Relaxed structures from a DFT study of the aqueous cleavage of the Si-N bond of Si(OSiH3)2(OH)-NHSiH3 (a cluster model of silicon oxynitride) by water (helped by H3PO4); 3 further explicit waters

They can include metastable forms and fragments. Learned potentials proposed many of the starting structures.

The reactants' complex (22 H, 1 N, 11 O, 1 P and 4 Si atoms, singlet), relaxed in B3LYP-D4 in a continuum of water:
39
pbc="F F F"
O -1.03 1.342 1.238
Si 0.117 1.707 0.186
O 1.603 1.674 0.79
Si 3.25 1.763 0.823
O -0.192 3.105 -0.548
Si -1.136 4.429 -0.853
N 0.128 0.478 -1.145
Si 0.557 1.019 -2.835
O 1.694 -1.482 2.273
O -2.743 -2.211 3.649
P -2.091 -1.95 2.336
O -3.213 -1.428 1.32
O -0.928 -0.968 2.305
O -1.586 -3.35 1.748
O 1.723 -1.667 -0.385
O -0.488 -3.185 -0.693
O -2.177 -1.122 -1.138
H 1.833 -1.627 0.607
H 3.807 0.829 -0.181
H 3.702 1.389 2.18
H 3.665 3.149 0.509
H -1.015 5.382 0.274
H -0.642 5.045 -2.103
H -2.545 4.002 -1.011
H -0.807 -0.008 -1.181
H 1.802 1.802 -2.716
H -0.575 1.825 -3.325
H 0.748 -0.217 -3.618
H 1.873 -2.312 2.74
H 0.712 -1.343 2.352
H -1.026 0.428 1.694
H 0.788 -0.304 -0.871
H -2.881 -1.254 0.395
H 2.61 -1.769 -0.763
H -0.372 -4.011 -1.187
H 0.399 -2.743 -0.663
H -1.143 -3.303 0.854
H -2.77 -1.155 -1.904
H -1.648 -1.96 -1.153

The products' complex (22 H, 1 N, 11 O, 1 P and 4 Si atoms, singlet), relaxed in B3LYP-D4 in a continuum of water:
39
pbc="F F F"
O -0.099 -1.133 3.021
Si -0.797 -1.408 1.581
O 0.293 -1.313 0.366
Si 1.893 -1.36 -0.034
O -1.442 -2.893 1.586
Si -1.444 -4.429 0.989
N -2.047 -0.011 -1.597
Si -1.332 -1.421 -2.517
O 3.391 2.339 -0.889
O -0.278 2.003 -1.162
P 0.003 2.464 0.244
O 0.147 4.062 0.129
O 1.403 1.945 0.77
O -1.014 2.107 1.298
O -0.073 1.438 3.765
O -2 -0.35 1.251
O 1.71 2 -2.999
H -0.058 -0.194 3.357
H 2.725 -0.961 1.125
H 2.241 -2.746 -0.433
H 2.127 -0.452 -1.173
H -1.34 -5.375 2.124
H -0.297 -4.616 0.07
H -2.713 -4.66 0.261
H -1.373 0.807 -1.51
H -1.992 -1.404 -3.836
H -1.662 -2.635 -1.751
H 0.114 -1.176 -2.622
H 4.028 1.609 -0.855
H -0.429 1.808 2.919
H -2.27 -0.248 -0.607
H -2.912 0.344 -2.023
H 2.187 2.093 0.148
H 0.343 4.503 0.973
H -0.75 1.627 4.432
H -1.724 0.613 1.29
H 2.901 2.22 -1.744
H 0.933 2.021 -2.382
H 1.607 2.781 -3.563

An intermediate (22 H, 1 N, 11 O, 1 P and 4 Si atoms, singlet), relaxed in B3LYP-D4 in a continuum of water:
39
pbc="F F F"
O -2.007 0.293 0.293
Si -0.452 0.445 0.849
O 0.084 -0.425 2.143
Si 0.678 -1.924 2.491
O 0.514 1.644 0.293
Si 1.193 2.51 -0.917
N -1.192 1.739 2.175
Si -2.021 1.011 3.602
O 2.86 -3.304 -0.935
O -1.828 -1.818 -1.332
P -0.338 -1.745 -1.389
O 0.303 -3.149 -1.149
O 0.234 -0.756 -0.327
O 0.221 -1.291 -2.787
O -2.514 1.984 -1.892
O -0.876 0.842 -3.746
O 3.066 -0.633 -0.496
H -2.391 1.483 -1.055
H 2.039 -2.098 1.937
H 0.73 -2.028 3.967
H -0.218 -2.975 1.955
H 1.58 1.638 -2.051
H 0.235 3.535 -1.397
H 2.401 3.18 -0.379
H -1.813 2.385 1.674
H -2.702 -0.226 3.181
H -3.011 1.997 4.092
H -0.995 0.76 4.631
H 3.085 -2.356 -0.746
H 1.323 -3.214 -1.064
H -2.158 -0.486 -0.3
H 3.105 -3.792 -0.133
H -0.41 2.323 2.493
H -2.256 2.894 -1.681
H -1.452 1.287 -3.068
H -0.211 1.503 -3.991
H -0.193 -0.431 -3.154
H 3.296 -0.22 -1.342
H 2.088 -0.581 -0.445

An intermediate (22 H, 1 N, 11 O, 1 P and 4 Si atoms, singlet), relaxed in B3LYP-D4 in a continuum of water:
39
pbc="F F F"
O -0.532 0.138 1.228
Si 0.859 -0.356 0.486
O 1.619 0.65 -0.557
Si 2.368 0.914 -1.992
O 1.556 -1.778 0.921
Si 2.099 -3.199 0.292
N 1.814 0.518 1.978
Si 1.159 0.218 3.637
O -3.02 -0.485 0.43
O -2.416 2.152 -3.764
P -1.941 1.551 -2.351
O -1.175 2.79 -1.708
O -0.978 0.417 -2.611
O -3.188 1.23 -1.579
O -1.948 -2.835 -0.374
O -0.018 -1.17 -0.916
O -1.007 2.829 0.919
H -1.429 -0.15 0.909
H 3.824 1.049 -1.742
H 2.146 -0.213 -2.928
H 1.859 2.172 -2.581
H 2.982 -3.825 1.302
H 2.863 -2.948 -0.954
H 0.964 -4.106 0
H 1.825 1.529 1.794
H 0.628 -1.155 3.695
H 2.286 0.373 4.584
H 0.126 1.237 3.897
H -3.147 0.157 -0.327
H -3.714 -0.291 1.078
H -1.697 2.273 -4.406
H -1.102 2.789 -0.702
H 2.799 0.234 1.919
H -2.51 -2.108 -0.01
H -1.763 -3.422 0.376
H -0.709 -1.879 -0.705
H -0.439 -0.524 -1.609
H -0.232 3.331 1.217
H -0.813 1.892 1.155

An intermediate (22 H, 1 N, 11 O, 1 P and 4 Si atoms, singlet), relaxed in B3LYP-D4 in a continuum of water:
39
pbc="F F F"
O 1.652 -0.447 -1.22
Si 0.231 -1.194 -0.678
O 1.083 -2.374 0.231
Si 1.092 -2.989 1.741
O -0.529 -2.303 -1.66
Si -0.513 -3.948 -1.744
N -0.687 0.171 -1.885
Si -2.418 -0.142 -2.248
O 0.612 0.875 2.631
O -2.262 4.138 0.283
P -1.327 2.848 0.421
O -0.599 3.102 1.815
O -0.344 2.953 -0.725
O -2.129 1.578 0.468
O 2.911 1.963 1.671
O 2.02 2.096 -0.719
O -0.559 -0.565 0.641
H 2.445 -0.897 -0.887
H 1.903 -4.233 1.73
H -0.275 -3.324 2.218
H 1.701 -2.043 2.713
H -0.924 -4.564 -0.459
H 0.828 -4.455 -2.124
H -1.489 -4.328 -2.793
H -0.554 1.134 -1.538
H -3.06 -0.818 -1.107
H -3.078 1.154 -2.521
H -2.47 -0.983 -3.461
H 0.247 0.221 1.984
H 0.459 0.508 3.515
H -0.157 0.135 -2.763
H -0.167 2.281 2.194
H 3.049 2.825 2.092
H 2.141 1.555 2.14
H 2.398 2.102 0.24
H -3 4.167 0.917
H 1.912 1.121 -0.967
H -1.201 0.187 0.538
H 1.056 2.491 -0.686
